Relaxed crystal structures

Pd3Ga (P63/mmc), relaxed in r2SCAN:
{"group": "P6_3/mmc", "cell": {"a": 5.557, "c": 4.394}, "sites": [["Pd", "6h", 0.8313, 0.6626, 0.25], ["Ga", "2c", "1/3", "2/3", 0.25]]}

ZrPd3 (P63/mmc), relaxed in r2SCAN:
{"group": "P6_3/mmc", "cell": {"a": 5.637, "c": 4.656}, "sites": [["Pd", "6h", 0.8356, 0.6712, 0.25], ["Zr", "2c", "1/3", "2/3", 0.25]]}

TaPd3 (P63/mmc), relaxed in r2SCAN:
{"group": "P6_3/mmc", "cell": {"a": 5.503, "c": 4.643}, "sites": [["Pd", "6h", 0.8318, 0.6636, 0.25], ["Ta", "2c", "1/3", "2/3", 0.25]]}

WPd3 (P63/mmc), no spin, relaxed in r2SCAN:
{"group": "P6_3/mmc", "cell": {"a": 5.472, "c": 4.584}, "sites": [["Pd", "6h", 0.8294, 0.6588, 0.25], ["W", "2c", "1/3", "2/3", 0.25]]}

TaPd3 (P63/mmc), relaxed in LDA:
{"group": "P6_3/mmc", "cell": {"a": 5.431, "c": 4.576}, "sites": [["Pd", "6h", 0.832, 0.664, 0.25], ["Ta", "2c", "1/3", "2/3", 0.25]]}

TiPd3 (P63/mmc), relaxed in LDA:
{"group": "P6_3/mmc", "cell": {"a": 5.434, "c": 4.404}, "sites": [["Pd", "6h", 0.8328, 0.6656, 0.25], ["Ti", "2c", "1/3", "2/3", 0.25]]}

NbPd3 (P63/mmc), relaxed in r2SCAN:
{"group": "P6_3/mmc", "cell": {"a": 5.511, "c": 4.653}, "sites": [["Pd", "6h", 0.832, 0.664, 0.25], ["Nb", "2c", "1/3", "2/3", 0.25]]}

TaPd3 (Pmmn), relaxed in r2SCAN:
{"group": "Pmmn", "origin": 2, "cell": {"a": 5.502, "b": 13.638, "c": 4.86}, "sites": [["Ta", "2a", 0.25, 0.25, 0.0114], ["Ta", "4e", 0.25, 0.5853, 0.6642], ["Pd", "2b", 0.25, 0.75, 0.9767], ["Pd", "4e", 0.25, 0.0846, 0.3402], ["Pd", "4f", 0.0019, 0.25, 0.5113], ["Pd", "8g", 0.001, 0.0827, 0.8375]]}

TaPd3 (Pmmn), relaxed in r2SCAN:
{"group": "Pmmn", "origin": 2, "cell": {"a": 5.488, "b": 4.562, "c": 4.862}, "sites": [["Ta", "2a", 0.25, 0.25, 0.6556], ["Pd", "2b", 0.25, 0.75, 0.3425], ["Pd", "4f", 0.0002, 0.25, 0.1634]]}
